Relaxed structures from a DFT study of Ga on Rh's site at the 1/2⟨110⟩ edge dislocation in Rh (Fm-3m)

They can include metastable forms and reference structures, such as a clean host or a free molecule. Learned potentials proposed many of the starting structures, and made any amorphous part.

The defect in the dipole's cell (GaRh743), relaxed in PBEsol with the first 502 atoms held:
744
Lattice="41.6992 0 0 0.0692 26.1953 2.3156 0 0 9.2623" pbc="T T T"
Rh 16.78 1.034 0.742
Rh 36.153 1.019 0.745
Rh 14 1.176 0.719
Rh 38.925 1.153 0.724
Rh 0.006 1.285 0.7
Rh 11.214 1.309 0.691
Rh 2.791 1.379 0.671
Rh 5.601 1.407 0.656
Rh 8.422 1.389 0.664
Rh 22.491 7.32 0.716
Rh 25.157 7.276 0.715
Rh 27.825 7.275 0.715
Rh 30.493 7.317 0.715
Rh 19.832 7.403 0.717
Rh 33.156 7.396 0.716
Rh 17.188 7.516 0.725
Rh 35.806 7.503 0.72
Rh 38.43 7.634 0.739
Rh 30.628 0.792 0.788
Rh 33.389 0.894 0.767
Rh 14.578 7.658 0.751
Rh 12.017 7.824 0.811
Rh 41.007 7.792 0.788
Rh 1.848 7.905 0.868
Rh 4.384 7.889 0.949
Rh 9.481 7.899 0.9
Rh 6.939 7.875 0.963
Rh 7.033 3.547 1.344
Rh 12.718 3.399 1.441
Rh 1.308 3.503 1.411
Rh 9.903 3.521 1.391
Rh 4.162 3.551 1.354
Rh 23.738 2.932 1.529
Rh 26.478 2.904 1.532
Rh 29.216 2.93 1.529
Rh 20.998 3.008 1.517
Rh 31.953 3.004 1.519
Rh 18.252 3.119 1.499
Rh 34.696 3.109 1.502
Rh 37.447 3.234 1.481
Rh 15.493 3.253 1.474
Rh 40.213 3.371 1.452
Rh 31.776 9.541 1.483
Rh 34.407 9.638 1.492
Rh 15.987 9.783 1.515
Rh 37.022 9.764 1.509
Rh 13.395 9.936 1.548
Rh 39.62 9.91 1.537
Rh 36.844 16.389 1.54
Rh 0.509 10.043 1.577
Rh 3.093 10.103 1.615
Rh 5.663 10.103 1.632
Rh 8.229 10.099 1.623
Rh 10.809 10.058 1.59
Rh 39.457 16.518 1.558
Rh 0.388 16.619 1.567
Rh 10.941 16.633 1.568
Rh 3.026 16.684 1.574
Rh 5.665 16.708 1.577
Rh 8.304 16.691 1.575
Rh 5.607 5.671 1.94
Rh 2.731 5.662 2.002
Rh 8.459 5.662 1.965
Rh 11.401 5.601 2.108
Rh 16.992 5.339 2.244
Rh 35.967 5.327 2.25
Rh 14.24 5.472 2.208
Rh 38.702 5.452 2.223
Rh 41.498 5.583 2.156
Rh 7.062 25.436 2.25
Rh 22.426 5.138 2.272
Rh 25.132 5.09 2.277
Rh 27.836 5.09 2.277
Rh 30.541 5.136 2.273
Rh 19.714 5.225 2.262
Rh 33.25 5.219 2.264
Rh 33.052 11.78 2.257
Rh 35.662 11.901 2.276
Rh 38.263 12.043 2.299
Rh 14.754 12.065 2.305
Rh 12.157 12.201 2.336
Rh 40.862 12.181 2.328
Rh 35.438 18.519 2.309
Rh 38.056 18.652 2.33
Rh 1.667 18.846 2.336
Rh 12.33 18.779 2.334
Rh 40.704 18.763 2.335
Rh 4.334 18.893 2.336
Rh 7.002 18.897 2.336
Rh 9.669 18.858 2.336
Rh 34.92 25 2.33
Rh 37.693 25.135 2.309
Rh 15.367 25.154 2.306
Rh 12.598 25.284 2.283
Rh 40.458 25.262 2.287
Rh 1.52 25.368 2.266
Rh 4.286 25.429 2.251
Rh 9.834 25.385 2.261
Rh 1.765 12.274 2.36
Rh 4.365 12.309 2.383
Rh 6.959 12.308 2.386
Rh 9.555 12.281 2.368
Rh 15.391 1.105 3.046
Rh 37.538 1.086 3.05
Rh 12.607 1.247 3.021
Rh 40.314 1.221 3.028
Rh 1.398 1.339 3
Rh 4.191 1.401 2.976
Rh 7.014 1.404 2.972
Rh 9.82 1.358 2.991
Rh 23.824 7.293 3.031
Rh 26.491 7.27 3.03
Rh 29.16 7.291 3.031
Rh 21.16 7.357 3.032
Rh 31.826 7.352 3.031
Rh 34.484 7.447 3.033
Rh 18.507 7.456 3.035
Rh 15.878 7.583 3.05
Rh 37.122 7.566 3.042
Rh 34.305 14.039 3.05
Rh 32.009 0.839 3.093
Rh 34.77 0.955 3.071
Rh 13.291 7.742 3.093
Rh 39.725 7.71 3.074
Rh 0.58 7.864 3.14
Rh 36.904 14.182 3.078
Rh 13.514 14.338 3.102
Rh 39.507 14.319 3.099
Rh 0.423 14.427 3.116
Rh 10.9 14.44 3.12
Rh 3.044 14.491 3.131
Rh 5.663 14.512 3.139
Rh 8.281 14.496 3.134
Rh 36.52 20.767 3.131
Rh 39.245 20.887 3.111
Rh 0.26 20.987 3.099
Rh 11.084 21.003 3.098
Rh 2.967 21.057 3.092
Rh 5.671 21.086 3.089
Rh 8.376 21.067 3.091
Rh 3.115 7.908 3.229
Rh 10.748 7.88 3.169
Rh 5.66 7.875 3.282
Rh 8.213 7.888 3.255
Rh 2.727 3.541 3.696
Rh 5.598 3.55 3.658
Rh 8.47 3.543 3.677
Rh 11.318 3.47 3.736
Rh 25.108 2.911 3.847
Rh 27.847 2.91 3.847
Rh 22.369 2.965 3.84
Rh 30.584 2.962 3.841
Rh 19.627 3.06 3.824
Rh 33.324 3.054 3.827
Rh 16.875 3.184 3.803
Rh 36.07 3.17 3.808
Rh 14.108 3.325 3.774
Rh 38.828 3.302 3.783
Rh 41.604 3.441 3.75
Rh 30.457 9.506 3.795
Rh 33.093 9.586 3.803
Rh 17.29 9.713 3.82
Rh 35.717 9.698 3.815
Rh 38.323 9.835 3.837
Rh 14.689 9.859 3.846
Rh 35.545 16.317 3.842
Rh 1.567 23.199 3.843
Rh 9.782 23.215 3.841
Rh 4.304 23.256 3.836
Rh 7.043 23.263 3.835
Rh 12.102 10.006 3.884
Rh 40.914 9.983 3.872
Rh 1.802 10.084 3.913
Rh 4.38 10.106 3.942
Rh 6.945 10.101 3.946
Rh 9.517 10.087 3.924
Rh 38.149 16.457 3.866
Rh 12.256 16.589 3.879
Rh 40.77 16.573 3.879
Rh 1.706 16.656 3.886
Rh 4.346 16.701 3.892
Rh 6.985 16.704 3.892
Rh 9.623 16.667 3.887
Rh 35.018 22.852 3.903
Rh 37.778 22.985 3.877
Rh 12.524 23.124 3.856
Rh 40.526 23.104 3.858
Rh 9.921 5.642 4.338
Rh 4.181 5.672 4.271
Rh 7.027 5.668 4.258
Rh 1.252 5.631 4.398
Rh 15.623 5.404 4.545
Rh 12.839 5.542 4.488
Rh 40.089 5.519 4.515
Rh 23.779 5.109 4.591
Rh 26.484 5.084 4.593
Rh 29.188 5.107 4.591
Rh 21.071 5.178 4.583
Rh 31.895 5.173 4.585
Rh 18.355 5.279 4.57
Rh 34.607 5.27 4.573
Rh 37.33 5.388 4.554
Rh 34.359 11.836 4.581
Rh 36.964 11.971 4.602
Rh 13.456 12.138 4.636
Rh 39.562 12.115 4.629
Rh 36.742 18.589 4.638
Rh 39.378 18.711 4.65
Rh 36.308 25.068 4.635
Rh 13.981 25.221 4.61
Rh 39.076 25.2 4.614
Rh 0.14 25.319 4.592
Rh 11.216 25.34 4.587
Rh 2.901 25.405 4.573
Rh 5.673 25.44 4.565
Rh 8.449 25.417 4.569
Rh 0.464 12.235 4.659
Rh 10.856 12.248 4.668
Rh 3.066 12.298 4.689
Rh 5.662 12.311 4.703
Rh 8.256 12.3 4.695
Rh 0.334 18.808 4.651
Rh 11.001 18.823 4.651
Rh 3 18.874 4.652
Rh 5.669 18.9 4.652
Rh 8.336 18.883 4.652
Rh 33.53 24.933 4.658
Rh 0.006 1.285 5.331
Rh 11.214 1.309 5.322
Rh 2.791 1.379 5.302
Rh 5.601 1.407 5.287
Rh 8.422 1.389 5.295
Rh 22.491 7.32 5.347
Rh 25.157 7.276 5.346
Rh 27.825 7.275 5.346
Rh 30.493 7.317 5.347
Rh 19.832 7.403 5.348
Rh 33.156 7.396 5.347
Rh 30.628 0.792 5.419
Rh 33.389 0.894 5.398
Rh 16.78 1.034 5.373
Rh 36.153 1.019 5.376
Rh 14 1.176 5.35
Rh 38.925 1.153 5.355
Rh 17.188 7.516 5.356
Rh 35.806 7.503 5.351
Rh 38.43 7.634 5.37
Rh 14.578 7.658 5.382
Rh 12.017 7.824 5.443
Rh 41.007 7.792 5.419
Rh 35.604 14.11 5.38
Rh 38.204 14.253 5.405
Rh 12.208 14.394 5.427
Rh 40.813 14.378 5.423
Rh 1.733 14.465 5.44
Rh 9.59 14.474 5.443
Rh 37.885 20.829 5.435
Rh 40.603 20.94 5.42
Rh 1.614 21.026 5.41
Rh 9.729 21.04 5.409
Rh 12.44 20.958 5.419
Rh 4.32 21.077 5.406
Rh 7.023 21.083 5.405
Rh 1.848 7.905 5.5
Rh 9.481 7.899 5.531
Rh 4.354 14.506 5.452
Rh 6.972 14.509 5.454
Rh 35.145 20.702 5.464
Rh 4.384 7.889 5.58
Rh 6.939 7.875 5.594
Rh 1.308 3.503 6.042
Rh 7.033 3.547 5.975
Rh 9.903 3.521 6.022
Rh 4.162 3.551 5.985
Rh 20.998 3.008 6.148
Rh 18.252 3.119 6.13
Rh 34.696 3.109 6.133
Rh 37.447 3.234 6.112
Rh 15.493 3.252 6.105
Rh 12.718 3.399 6.072
Rh 40.213 3.371 6.083
Rh 31.776 9.541 6.114
Rh 34.407 9.638 6.123
Rh 15.987 9.783 6.147
Rh 37.022 9.764 6.14
Rh 5.673 23.266 6.15
Rh 23.738 2.932 6.16
Rh 26.478 2.904 6.163
Rh 29.216 2.93 6.161
Rh 31.953 3.004 6.15
Rh 13.395 9.936 6.179
Rh 39.62 9.91 6.169
Rh 0.509 10.043 6.208
Rh 3.093 10.103 6.246
Rh 10.809 10.058 6.221
Rh 36.844 16.389 6.171
Rh 39.457 16.518 6.189
Rh 0.388 16.619 6.198
Rh 10.941 16.633 6.199
Rh 3.026 16.684 6.205
Rh 5.665 16.708 6.208
Rh 8.304 16.691 6.206
Rh 36.4 22.92 6.205
Rh 39.153 23.047 6.183
Rh 13.897 23.066 6.181
Rh 0.198 23.155 6.166
Rh 2.935 23.233 6.154
Rh 8.413 23.245 6.153
Rh 11.152 23.174 6.163
Rh 5.663 10.103 6.263
Rh 8.229 10.099 6.254
Rh 2.731 5.662 6.633
Rh 5.607 5.671 6.571
Rh 8.459 5.662 6.597
Rh 11.401 5.601 6.739
Rh 14.24 5.472 6.839
Rh 41.498 5.583 6.787
Rh 22.426 5.138 6.903
Rh 25.132 5.09 6.908
Rh 27.836 5.09 6.908
Rh 30.541 5.136 6.904
Rh 19.714 5.225 6.893
Rh 33.25 5.219 6.895
Rh 16.992 5.339 6.875
Rh 35.967 5.327 6.881
Rh 38.702 5.452 6.854
Rh 33.052 11.78 6.888
Rh 35.662 11.901 6.907
Rh 38.263 12.043 6.93
Rh 14.754 12.065 6.936
Rh 35.438 18.519 6.94
Rh 37.693 25.135 6.94
Rh 15.367 25.154 6.937
Rh 12.598 25.284 6.914
Rh 40.458 25.262 6.919
Rh 1.52 25.368 6.897
Rh 4.286 25.429 6.883
Rh 7.062 25.436 6.881
Rh 9.834 25.385 6.892
Rh 12.157 12.201 6.967
Rh 40.862 12.181 6.959
Rh 1.765 12.274 6.991
Rh 4.365 12.309 7.014
Rh 6.959 12.308 7.017
Rh 9.555 12.281 6.999
Rh 38.056 18.652 6.961
Rh 1.667 18.846 6.967
Rh 12.33 18.779 6.965
Rh 40.704 18.763 6.967
Rh 4.334 18.893 6.967
Rh 7.002 18.897 6.967
Rh 9.669 18.858 6.967
Rh 34.92 25 6.961
Rh 1.398 1.339 7.631
Rh 4.191 1.401 7.607
Rh 7.014 1.404 7.603
Rh 9.82 1.358 7.622
Rh 32.009 0.839 7.724
Rh 34.77 0.955 7.702
Rh 15.391 1.105 7.677
Rh 37.538 1.086 7.681
Rh 12.607 1.247 7.652
Rh 40.314 1.221 7.659
Rh 23.824 7.293 7.662
Rh 26.491 7.27 7.661
Rh 29.16 7.291 7.662
Rh 21.16 7.357 7.663
Rh 31.826 7.352 7.662
Rh 34.484 7.447 7.663
Rh 18.507 7.456 7.666
Rh 15.878 7.583 7.681
Rh 37.122 7.566 7.673
Rh 13.291 7.742 7.723
Rh 39.725 7.71 7.705
Rh 34.305 14.039 7.682
Rh 36.904 14.182 7.709
Rh 13.514 14.338 7.733
Rh 39.507 14.319 7.73
Rh 0.423 14.427 7.747
Rh 39.245 20.887 7.742
Rh 0.26 20.987 7.73
Rh 11.084 21.003 7.729
Rh 2.967 21.057 7.723
Rh 5.671 21.086 7.721
Rh 8.376 21.067 7.722
Rh 0.58 7.864 7.771
Rh 10.748 7.88 7.8
Rh 10.9 14.44 7.751
Rh 3.044 14.491 7.762
Rh 5.663 14.512 7.77
Rh 8.281 14.496 7.765
Rh 36.52 20.767 7.763
Rh 3.115 7.909 7.86
Rh 5.66 7.875 7.913
Rh 8.213 7.888 7.885
Rh 2.727 3.541 8.327
Rh 5.598 3.55 8.288
Rh 8.47 3.543 8.308
Rh 16.874 3.183 8.434
Rh 36.07 3.17 8.439
Rh 14.108 3.325 8.405
Rh 38.828 3.302 8.414
Rh 41.604 3.441 8.381
Rh 11.318 3.469 8.366
Rh 30.457 9.506 8.426
Rh 33.093 9.586 8.434
Rh 35.717 9.698 8.446
Rh 25.108 2.911 8.478
Rh 27.847 2.91 8.478
Rh 22.369 2.965 8.471
Rh 30.584 2.962 8.472
Rh 19.627 3.06 8.455
Rh 33.324 3.054 8.457
Rh 17.29 9.713 8.451
Rh 38.323 9.835 8.468
Rh 14.689 9.859 8.477
Rh 12.102 10.006 8.515
Rh 40.914 9.983 8.503
Rh 1.802 10.084 8.544
Rh 35.545 16.317 8.473
Rh 38.149 16.457 8.497
Rh 12.256 16.589 8.51
Rh 40.77 16.573 8.51
Rh 1.706 16.656 8.517
Rh 4.346 16.701 8.523
Rh 6.985 16.704 8.523
Rh 9.623 16.667 8.518
Rh 35.018 22.852 8.534
Rh 37.778 22.985 8.508
Rh 12.524 23.124 8.487
Rh 40.526 23.104 8.489
Rh 1.567 23.199 8.474
Rh 9.782 23.215 8.472
Rh 4.304 23.256 8.467
Rh 7.043 23.263 8.466
Rh 4.38 10.106 8.573
Rh 6.945 10.101 8.577
Rh 9.517 10.087 8.555
Rh 4.181 5.672 8.902
Rh 7.027 5.668 8.889
Rh 1.251 5.631 9.029
Rh 9.921 5.642 8.969
Rh 12.839 5.542 9.119
Rh 40.089 5.519 9.145
Rh 23.779 5.109 9.221
Rh 26.484 5.084 9.224
Rh 29.188 5.107 9.222
Rh 21.071 5.178 9.214
Rh 31.895 5.173 9.216
Rh 18.355 5.279 9.201
Rh 34.607 5.27 9.204
Rh 15.623 5.404 9.176
Rh 37.33 5.388 9.185
Rh 34.359 11.836 9.212
Rh 36.964 11.971 9.233
Rh 13.981 25.221 9.241
Rh 39.076 25.2 9.245
Rh 0.14 25.319 9.223
Rh 11.216 25.34 9.218
Rh 2.901 25.405 9.204
Rh 5.673 25.44 9.196
Rh 8.449 25.417 9.2
Rh 13.456 12.138 9.266
Rh 39.562 12.115 9.259
Rh 0.464 12.235 9.29
Rh 10.856 12.248 9.299
Rh 3.066 12.298 9.32
Rh 5.662 12.311 9.334
Rh 8.256 12.3 9.326
Rh 36.742 18.589 9.269
Rh 39.378 18.711 9.28
Rh 0.334 18.808 9.282
Rh 11.001 18.823 9.282
Rh 3 18.874 9.282
Rh 5.669 18.9 9.283
Rh 8.336 18.883 9.282
Rh 33.53 24.933 9.288
Rh 36.308 25.068 9.266
Rh 35.604 14.11 10.011
Rh 38.204 14.253 10.035
Rh 1.614 21.026 10.041
Rh 9.729 21.04 10.04
Rh 12.44 20.958 10.05
Rh 4.32 21.078 10.036
Rh 7.023 21.083 10.036
Rh 12.208 14.394 10.057
Rh 40.813 14.378 10.054
Rh 1.733 14.465 10.071
Rh 4.354 14.506 10.083
Rh 6.972 14.509 10.085
Rh 9.59 14.474 10.074
Rh 35.145 20.702 10.095
Rh 37.885 20.829 10.066
Rh 40.603 20.94 10.051
Rh 36.4 22.92 10.836
Rh 39.153 23.047 10.813
Rh 13.897 23.066 10.812
Rh 0.198 23.155 10.796
Rh 2.935 23.233 10.785
Rh 8.413 23.245 10.784
Rh 11.152 23.174 10.794
Rh 5.673 23.266 10.781
Rh 25.082 0.736 0.797
Rh 27.856 0.733 0.797
Rh 22.313 0.795 0.784
Rh 19.55 0.901 0.763
Rh 23.941 16.057 1.447
Rh 26.504 16.065 1.421
Rh 29.076 16.069 1.43
Rh 21.223 9.545 1.486
Rh 23.86 9.482 1.478
Rh 26.499 9.46 1.474
Rh 29.138 9.481 1.477
Rh 18.596 9.649 1.497
Rh 21.366 16.117 1.476
Rh 31.66 16.115 1.468
Rh 34.248 16.244 1.508
Rh 18.781 16.26 1.514
Rh 16.185 16.407 1.544
Rh 13.571 16.536 1.558
Rh 25.221 18.296 2.071
Rh 27.78 18.286 2.091
Rh 22.575 11.697 2.245
Rh 25.196 11.658 2.231
Rh 27.813 11.66 2.23
Rh 30.433 11.698 2.241
Rh 22.689 18.229 2.222
Rh 30.327 18.262 2.168
Rh 19.958 11.788 2.261
Rh 17.352 11.918 2.281
Rh 20.171 18.372 2.266
Rh 32.865 18.359 2.253
Rh 17.599 18.535 2.317
Rh 14.979 18.67 2.331
Rh 20.93 24.876 2.35
Rh 18.143 25.015 2.328
Rh 23.718 24.782 2.379
Rh 26.531 24.755 2.388
Rh 29.353 24.785 2.381
Rh 32.139 24.871 2.354
Rh 21.313 13.927 3.026
Rh 23.914 13.857 3.002
Rh 26.508 13.856 2.981
Rh 29.103 13.869 2.99
Rh 31.705 13.924 3.019
Rh 26.471 0.729 3.115
Rh 20.932 0.844 3.09
Rh 23.697 0.759 3.108
Rh 29.244 0.756 3.109
Rh 18.166 0.966 3.068
Rh 18.714 14.053 3.056
Rh 16.118 14.202 3.082
Rh 16.521 20.785 3.131
Rh 13.797 20.905 3.11
Rh 19.288 20.648 3.175
Rh 33.753 20.635 3.174
Rh 22.175 20.531 3.296
Rh 30.871 20.53 3.303
Rh 25.087 20.497 3.401
Rh 27.959 20.5 3.405
Rh 25.231 16.064 3.745
Rh 27.794 16.063 3.738
Rh 22.541 9.507 3.798
Rh 25.179 9.466 3.792
Rh 27.819 9.466 3.791
Rh 19.908 9.593 3.806
Rh 22.656 16.073 3.781
Rh 30.369 16.08 3.764
Rh 20.072 16.182 3.814
Rh 32.955 16.172 3.804
Rh 17.485 16.334 3.848
Rh 14.88 16.475 3.868
Rh 20.816 22.721 3.933
Rh 32.238 22.713 3.936
Rh 18.033 22.867 3.901
Rh 15.272 23.005 3.876
Rh 23.649 22.624 3.987
Rh 26.526 22.614 4.011
Rh 29.409 22.625 3.99
Rh 23.972 18.262 4.448
Rh 26.519 18.299 4.387
Rh 29.065 18.266 4.435
Rh 26.505 11.655 4.544
Rh 21.438 18.301 4.546
Rh 31.597 18.293 4.529
Rh 21.266 11.737 4.569
Rh 23.886 11.677 4.551
Rh 29.123 11.674 4.55
Rh 31.743 11.733 4.564
Rh 18.654 11.849 4.587
Rh 16.053 11.991 4.608
Rh 34.146 18.441 4.601
Rh 18.89 18.456 4.613
Rh 16.294 18.606 4.64
Rh 13.658 18.728 4.649
Rh 16.753 25.086 4.632
Rh 22.322 24.824 4.68
Rh 25.122 24.763 4.703
Rh 27.945 24.763 4.702
Rh 30.747 24.82 4.684
Rh 19.536 24.944 4.654
Rh 22.613 13.889 5.329
Rh 25.213 13.856 5.303
Rh 27.806 13.86 5.298
Rh 30.404 13.89 5.319
Rh 33.006 13.975 5.35
Rh 25.082 0.737 5.429
Rh 27.86 0.737 5.429
Rh 22.314 0.796 5.416
Rh 19.549 0.902 5.395
Rh 20.013 13.986 5.356
Rh 17.418 14.13 5.386
Rh 14.818 14.274 5.408
Rh 15.158 20.848 5.436
Rh 20.7 20.586 5.535
Rh 32.336 20.574 5.539
Rh 17.897 20.72 5.464
Rh 23.663 20.505 5.692
Rh 26.528 20.504 5.726
Rh 29.39 20.505 5.692
Rh 21.222 9.545 6.117
Rh 23.86 9.483 6.109
Rh 26.5 9.461 6.106
Rh 29.137 9.483 6.109
Rh 18.597 9.651 6.128
Rh 21.367 16.122 6.115
Rh 23.948 16.064 6.071
Rh 26.514 16.063 6.057
Rh 29.079 16.067 6.065
Rh 31.662 16.115 6.099
Rh 34.249 16.243 6.14
Rh 18.785 16.261 6.152
Rh 16.187 16.408 6.175
Rh 13.571 16.536 6.19
Rh 19.421 22.796 6.232
Rh 33.632 22.782 6.233
Rh 16.651 22.938 6.203
Rh 25.094 22.621 6.327
Rh 27.969 22.621 6.325
Rh 22.228 22.658 6.273
Rh 30.832 22.654 6.275
Rh 25.247 18.294 6.7
Rh 27.789 18.289 6.718
Rh 22.728 18.261 6.815
Rh 30.331 18.263 6.797
Rh 22.576 11.694 6.876
Rh 25.195 11.657 6.862
Rh 27.811 11.666 6.863
Rh 30.433 11.699 6.873
Rh 19.96 11.794 6.894
Rh 17.352 11.919 6.912
Rh 20.192 18.378 6.903
Rh 32.867 18.359 6.884
Rh 17.605 18.536 6.943
Rh 14.982 18.67 6.963
Rh 23.717 24.785 7.009
Rh 26.535 24.763 7.022
Rh 29.351 24.784 7.01
Rh 20.929 24.879 6.982
Rh 32.139 24.871 6.985
Rh 18.143 25.015 6.959
Rh 26.512 13.849 7.612
Rh 23.915 13.868 7.627
Rh 29.104 13.87 7.622
Rh 31.705 13.925 7.65
Rh 26.469 0.727 7.746
Rh 20.933 0.844 7.721
Rh 23.697 0.758 7.74
Rh 29.245 0.757 7.741
Rh 18.165 0.967 7.699
Rh 21.311 13.921 7.654
Rh 18.715 14.057 7.688
Rh 16.119 14.203 7.713
Rh 13.797 20.905 7.741
Rh 19.289 20.65 7.807
Rh 33.753 20.636 7.806
Rh 16.523 20.785 7.763
Rh 22.146 20.539 7.911
Rh 30.87 20.531 7.933
Rh 25.126 20.51 8.038
Rh 27.944 20.501 8.04
Rh 22.541 9.508 8.429
Rh 25.179 9.466 8.422
Rh 27.819 9.466 8.421
Rh 19.907 9.593 8.437
Rh 22.659 16.059 8.407
Rh 25.223 16.06 8.373
Rh 27.789 16.07 8.369
Rh 30.368 16.08 8.395
Rh 20.081 16.192 8.447
Rh 32.954 16.174 8.436
Rh 17.487 16.335 8.478
Rh 14.882 16.476 8.5
Rh 18.035 22.868 8.533
Rh 15.272 23.004 8.507
Rh 23.648 22.612 8.62
Rh 29.405 22.625 8.619
Rh 20.817 22.727 8.568
Rh 32.238 22.713 8.566
Rh 26.542 22.631 8.654
Rh 26.493 18.298 9.028
Ga 23.983 18.292 9.054
Rh 29.057 18.27 9.068
Rh 21.265 11.735 9.201
Rh 23.885 11.677 9.184
Rh 26.504 11.654 9.176
Rh 29.123 11.675 9.182
Rh 31.743 11.733 9.196
Rh 18.652 11.848 9.218
Rh 16.052 11.99 9.239
Rh 21.493 18.31 9.193
Rh 31.587 18.294 9.158
Rh 34.143 18.442 9.232
Rh 18.905 18.46 9.241
Rh 16.309 18.606 9.272
Rh 13.662 18.728 9.28
Rh 22.323 24.823 9.312
Rh 25.117 24.763 9.331
Rh 27.95 24.769 9.336
Rh 30.747 24.82 9.314
Rh 19.533 24.947 9.286
Rh 16.753 25.085 9.263
Rh 25.212 13.857 9.933
Rh 27.804 13.86 9.929
Rh 22.614 13.887 9.957
Rh 30.403 13.891 9.95
Rh 20.014 13.985 9.986
Rh 33.006 13.975 9.981
Rh 17.418 14.128 10.017
Rh 14.818 14.273 10.039
Rh 17.898 20.719 10.096
Rh 15.158 20.846 10.065
Rh 20.692 20.587 10.169
Rh 32.336 20.573 10.169
Rh 23.623 20.468 10.301
Rh 29.4 20.506 10.32
Rh 26.535 20.505 10.368
Rh 16.651 22.938 10.834
Rh 25.077 22.609 10.947
Rh 22.226 22.655 10.904
Rh 30.832 22.656 10.905
Rh 19.42 22.796 10.865
Rh 33.632 22.782 10.864
Rh 27.976 22.619 10.959
